Relaxed surfaces of AsNa (P21/c)

Miller indices refer to the conventional cell with roughly a = 6.3 Å, b = 5.8 Å, c = 11.6 Å, beta = 117.3°. A slab's termination, or an adsorbate's site, needn't be the most stable one. Unless it was free, the lattice is the bulk crystal's, which may come from another functional.

A (100) slab (16 As and 16 Na atoms), relaxed in r2SCAN+rVV10:
32
Lattice="5.8138 0 0 0 11.4524 0 0 0 23.4413" pbc="T T F"
Na 5.02 3.145 7.511
Na 2.212 5.515 7.472
Na 3.7 8.872 7.511
Na 0.695 11.242 7.472
As 3.641 0.492 7.895
As 2.054 2.421 7.898
As 5.08 6.218 7.895
As 0.853 8.147 7.898
As 4.917 0.475 9.992
As 0.731 2.394 9.968
As 3.804 6.201 9.992
As 2.176 8.121 9.968
Na 0.903 5.404 10.429
Na 2.004 11.13 10.429
Na 3.614 3.17 10.496
Na 5.106 8.897 10.496
Na 0.708 2.556 12.945
Na 2.199 8.282 12.945
Na 3.81 0.322 13.013
Na 4.91 6.049 13.013
As 2.01 5.251 13.449
As 0.897 10.977 13.449
As 3.638 3.332 13.474
As 5.083 9.058 13.474
As 4.961 3.305 15.544
As 0.734 5.235 15.546
As 3.76 9.031 15.544
As 2.173 10.961 15.546
Na 2.113 2.581 15.931
Na 0.794 8.307 15.931
Na 5.119 0.211 15.969
Na 3.601 5.937 15.969

A (101) slab (24 As and 24 Na atoms), relaxed in r2SCAN+rVV10:
48
Lattice="5.8138 0 0 0 15.2801 0 0 0 29.1868" pbc="T T F"
Na 4.871 1.021 7.441
As 1.945 0.769 8.1
Na 0.552 13.453 8.747
As 3.452 14.22 8.882
Na 3.61 11.271 9.543
As 0.493 1.584 9.937
Na 3.382 2.374 10.245
As 0.782 10.777 10.178
Na 2.159 8.197 10.715
As 4.798 15.057 10.791
As 5.011 8.989 10.878
Na 1.879 14.526 11.488
Na 5 6.025 11.588
As 2.103 11.517 12.112
As 2.02 5.533 12.221
Na 5.03 12.422 12.309
Na 0.646 2.831 12.633
As 3.739 9.749 12.837
As 3.564 3.726 12.904
Na 0.851 9.16 13.506
Na 3.824 0.764 13.66
As 0.688 6.221 14.164
As 0.889 0.2 14.354
Na 3.591 7.119 14.373
As 4.925 4.403 14.833
Na 2.223 12.764 14.814
As 5.126 13.662 15.023
Na 1.99 3.839 15.527
Na 4.963 10.723 15.681
As 2.25 0.877 16.283
As 2.075 10.134 16.35
Na 5.168 1.772 16.554
Na 0.784 7.461 16.878
As 3.794 14.35 16.966
As 3.71 8.366 17.075
Na 0.813 13.858 17.599
Na 3.935 5.358 17.699
As 0.803 10.895 18.309
As 1.016 4.826 18.395
Na 3.655 11.687 18.472
Na 2.432 2.229 18.941
As 5.032 9.106 19.009
As 5.321 3.019 19.25
Na 2.203 8.612 19.644
As 2.361 5.663 20.304
Na 5.262 6.43 20.44
As 3.869 3.834 21.087
Na 0.943 3.582 21.746

A (001) slab (16 As and 16 Na atoms), relaxed in r2SCAN+rVV10:
32
Lattice="5.8138 0 0 0 6.1921 0 0 0 34.6111" pbc="T T F"
Na 3.762 0.063 7.621
As 0.897 0.342 8.255
Na 5.309 2.895 8.916
As 2.384 2.123 9.162
As 5.266 5.63 10.051
Na 2.301 4.8 10.435
As 3.834 1.242 10.978
Na 0.969 1.294 11.858
Na 4.871 3.85 12.537
As 1.976 3.896 13.399
Na 3.548 0.345 13.924
As 0.626 5.712 14.343
As 3.529 3.056 15.157
Na 0.637 2.233 15.571
As 4.88 4.874 16.096
Na 1.964 4.908 16.978
Na 3.85 1.284 17.633
As 0.934 1.318 18.515
Na 5.177 3.959 19.04
As 2.285 3.136 19.454
As 5.188 0.48 20.268
Na 2.266 5.847 20.687
As 3.838 2.296 21.212
Na 0.943 2.342 22.074
Na 4.845 4.898 22.753
As 1.98 4.95 23.633
Na 3.513 1.393 24.176
As 0.547 0.563 24.56
As 3.43 4.069 25.449
Na 0.504 3.297 25.695
As 4.917 5.85 26.356
Na 2.052 6.129 26.99

A (10-1) slab (16 As and 16 Na atoms), relaxed in r2SCAN+rVV10:
32
Lattice="5.8138 0 0 0 10.272 0 0 0 28.5037" pbc="T T F"
Na 0.508 2.404 7.588
As 3.456 2.494 8.278
As 1.977 4.175 9.359
Na 4.928 4.961 9.407
Na 1.885 0.541 10.013
As 4.861 1.358 9.966
Na 2.253 6.912 10.599
As 0.598 3.014 11.062
As 5.131 7.317 11.285
Na 3.529 3.325 11.896
As 0.932 8.946 12.305
Na 3.865 9.843 12.376
Na 0.936 5.297 13.03
As 3.871 6.171 13.048
Na 0.633 1.489 13.603
As 2.276 7.836 14.027
As 3.537 1.818 14.477
Na 5.18 8.165 14.901
As 1.943 3.483 15.456
Na 4.878 4.357 15.473
Na 1.949 10.083 16.128
As 4.882 0.708 16.199
Na 2.285 6.329 16.608
As 0.682 2.337 17.219
As 5.216 6.639 17.441
Na 3.561 2.742 17.904
As 0.953 8.295 18.538
Na 3.929 9.113 18.491
Na 0.886 4.693 19.096
As 3.837 5.479 19.145
As 2.358 7.16 20.225
Na 5.306 7.25 20.915
